Relaxed structures: P63/mmc ScTe(10-11) on Fm-3m Au(100)

1 cell of ScTe(10-11) on 7 of Au(100), with [1-210] along [001]; the film is strained by +1.5% and −0.3% in the plane and −0.5% along its normal. The learned potential PET-MAD placed the film on the substrate, for up to three pairs of terminations. DFT then relaxed up to 6 Å on each side of the interface, with the rest of the substrate held and the rest of the film rigid, and the same atoms of each slab alone.

The interface (42 Au, 16 Sc and 16 Te atoms), relaxed in r2SCAN+rVV10:
74
Lattice="2.9074 2.9074 0 -11.6294 8.722 0 0 0 38.4" pbc="T T F"
Au -1.451 1.448 6.654
Au -4.358 4.355 6.654
Au -1.451 4.355 6.654
Au -7.266 7.262 6.654
Au -4.358 7.262 6.654
Au -10.173 10.17 6.654
Au -7.266 10.17 6.654
Au -2.906 2.9 8.691
Au 0.001 2.9 8.691
Au -5.814 5.807 8.691
Au -2.906 5.807 8.691
Au -8.721 8.715 8.691
Au -5.814 8.715 8.691
Au -8.721 11.622 8.691
Au -1.447 1.457 10.759
Au -4.354 4.364 10.759
Au -1.447 4.364 10.759
Au -7.262 7.271 10.759
Au -4.354 7.271 10.759
Au -10.169 10.179 10.759
Au -7.262 10.179 10.759
Au -0.016 0.026 12.778
Au -2.938 2.95 12.828
Au -0.041 2.962 12.805
Au -5.757 5.772 12.835
Au -2.904 5.825 12.846
Au -8.7 8.708 12.787
Au -5.761 8.678 12.809
Au -7.271 10.179 14.747
Au -1.524 1.543 14.826
Au 1.4 1.52 14.752
Au -7.173 7.181 14.788
Au -4.31 4.326 14.955
Au -1.509 4.431 14.972
Au -4.244 7.173 14.99
Au -5.803 8.716 16.727
Au -8.809 8.802 16.747
Au -0.046 0.056 16.835
Au -0.017 2.948 17.007
Au -2.872 2.89 17.114
Au -5.571 5.599 17.142
Au -2.767 5.701 17.699
Sc -1.381 1.414 18.91
Sc -7.465 10.406 18.934
Sc -4.52 7.448 18.983
Te -7.475 7.51 18.977
Sc -3.897 3.921 19.457
Te 1.376 1.56 20.014
Te -1.353 4.285 21.054
Te -5.515 5.538 21.348
Te -6.705 9.641 21.9
Sc -9.553 9.582 22.657
Sc -3.013 5.943 22.911
Te -0.756 0.788 23.182
Sc -7.082 7.11 23.384
Sc -0.606 3.553 23.93
Te -3.51 3.535 24.627
Te -4.656 7.586 24.916
Te -8.71 8.73 25.205
Sc -11.612 8.71 25.899
Sc -5.174 5.184 26.471
Te 0.08 2.836 26.56
Sc -6.254 9.18 26.783
Sc -2.671 2.681 27.508
Te -2.71 5.629 27.991
Te -6.693 6.709 28.323
Te -7.927 10.848 28.722
Sc 0.759 2.165 29.136
Sc -4.335 7.261 30.051
Sc -8.186 8.208 30.124
Te -1.89 1.905 30.308
Sc -1.911 4.832 30.529
Te -4.693 4.711 31.506
Te -6.001 8.927 31.786

The strained slab of P63/mmc ScTe(10-11) alone (16 Sc and 16 Te atoms), relaxed in r2SCAN+rVV10:
32
Lattice="2.9074 2.9074 0 -11.6294 8.722 0 0 0 26.88" pbc="T T F"
Te -7.473 7.501 6.738
Sc -7.374 10.309 7.685
Te 1.305 1.629 7.84
Sc -4.093 4.117 8.2
Sc -4.929 7.864 8.226
Sc -1.351 1.376 9.002
Te -1.429 4.362 9.468
Te -5.599 5.625 9.956
Te -6.588 9.523 10.232
Sc -9.533 9.561 10.655
Sc -3.048 5.984 11.33
Te -0.669 0.7 11.604
Sc -7.085 7.111 11.869
Sc -0.613 3.56 12.304
Te -3.517 3.543 13.001
Te -4.663 7.594 13.29
Te -8.717 8.738 13.579
Sc -11.619 8.717 14.273
Sc -5.181 5.192 14.845
Te 0.073 2.844 14.935
Sc -6.261 9.188 15.158
Sc -2.678 2.689 15.882
Te -2.718 5.637 16.366
Te -6.7 6.717 16.698
Te -7.934 10.856 17.097
Sc 0.752 2.173 17.511
Sc -4.343 7.269 18.425
Sc -8.194 8.216 18.499
Te -1.897 1.913 18.682
Sc -1.918 4.84 18.903
Te -4.7 4.719 19.881
Te -6.008 8.935 20.161

The interface (42 Au, 16 Sc and 16 Te atoms), relaxed in r2SCAN+rVV10:
74
Lattice="2.9074 2.9074 0 -11.6294 8.722 0 0 0 40.32" pbc="T T F"
Au -1.451 1.448 7.447
Au -4.358 4.355 7.447
Au -1.451 4.355 7.447
Au -7.266 7.262 7.447
Au -4.358 7.262 7.447
Au -10.173 10.17 7.447
Au -7.266 10.17 7.447
Au -2.906 2.9 9.484
Au 0.001 2.9 9.484
Au -5.814 5.807 9.484
Au -2.906 5.807 9.484
Au -8.721 8.715 9.484
Au -5.814 8.715 9.484
Au -8.721 11.622 9.484
Au -1.447 1.457 11.552
Au -4.354 4.364 11.552
Au -1.447 4.364 11.552
Au -7.262 7.271 11.552
Au -4.354 7.271 11.552
Au -10.169 10.179 11.552
Au -7.262 10.179 11.552
Au -2.896 2.896 13.575
Au 0.029 2.868 13.6
Au -5.846 5.87 13.611
Au -2.91 5.856 13.586
Au -8.706 8.702 13.617
Au -5.835 8.747 13.626
Au -8.692 11.596 13.622
Au -1.42 1.385 15.604
Au -1.478 4.366 15.554
Au -4.399 4.46 15.571
Au -4.423 7.386 15.665
Au -10.103 10.049 15.685
Au -7.196 10.105 15.737
Au -7.288 7.315 15.787
Au -0.045 2.957 17.512
Au -2.966 3.001 17.564
Au -2.931 5.928 17.628
Au -8.669 11.363 17.674
Au -5.756 5.87 17.859
Au -5.74 8.778 18.034
Au -8.646 8.648 18.363
Te 0.049 1.38 19.821
Sc -4.17 4.929 19.92
Sc -6.963 7.17 19.926
Te -1.111 5.006 20.096
Sc -8.825 10.211 20.615
Te -4.057 7.529 21.301
Sc -1.684 2.671 21.682
Te -9.454 7.827 22.444
Te 0.927 3.025 22.974
Te -3.306 4.299 23.346
Sc -3.273 7.173 24.077
Sc 0.407 0.653 24.465
Te -6.073 7.084 24.606
Sc -0.737 4.661 24.803
Sc -8.806 6.944 25.382
Te -8.802 9.834 26.079
Te -1.226 2.256 26.368
Te -2.373 6.307 26.657
Sc -5.275 6.287 27.351
Sc 1.225 2.712 27.755
Te -8.13 6.241 28.025
Sc -2.893 3.919 28.36
Sc -7.981 9.002 28.999
Te -10.934 9.052 29.413
Te -0.286 4.22 29.605
Te -4.516 5.545 30.295
Sc -4.583 8.522 30.628
Sc -1.022 2.052 31.417
Sc -1.754 5.694 31.378
Te -7.256 8.285 31.81
Sc -10.212 8.331 31.986
Te 1.512 2.424 32.933

The strained slab of P63/mmc ScTe(10-11) alone (16 Sc and 16 Te atoms), relaxed in r2SCAN+rVV10:
32
Lattice="2.9074 2.9074 0 -11.6294 8.722 0 0 0 26.88" pbc="T T F"
Te 0.114 0.918 6.712
Te -1.194 5.131 7.021
Sc -3.975 5.005 7.988
Te -3.998 7.937 8.163
Sc -1.535 2.564 8.438
Sc -9.349 10.381 8.394
Sc -6.625 7.656 9.33
Te -9.598 7.724 9.811
Te 0.767 3.17 10.192
Te -3.158 4.188 10.522
Sc -3.195 7.134 10.973
Sc 0.381 0.65 11.666
Te -5.953 6.989 11.926
Sc -0.712 4.647 12.129
Sc -8.801 6.938 12.599
Te -8.798 9.827 13.296
Te -1.222 2.249 13.585
Te -2.368 6.3 13.874
Sc -5.27 6.28 14.567
Sc 1.23 2.705 14.971
Te -8.126 6.234 15.241
Sc -2.888 3.912 15.577
Sc -7.976 8.995 16.215
Te -10.929 9.045 16.629
Te -0.281 4.213 16.822
Te -4.511 5.538 17.511
Sc -4.578 8.515 17.844
Sc -1.017 2.045 18.634
Sc -1.75 5.688 18.595
Te -7.251 8.278 19.027
Sc -10.207 8.324 19.203
Te 1.517 2.417 20.149
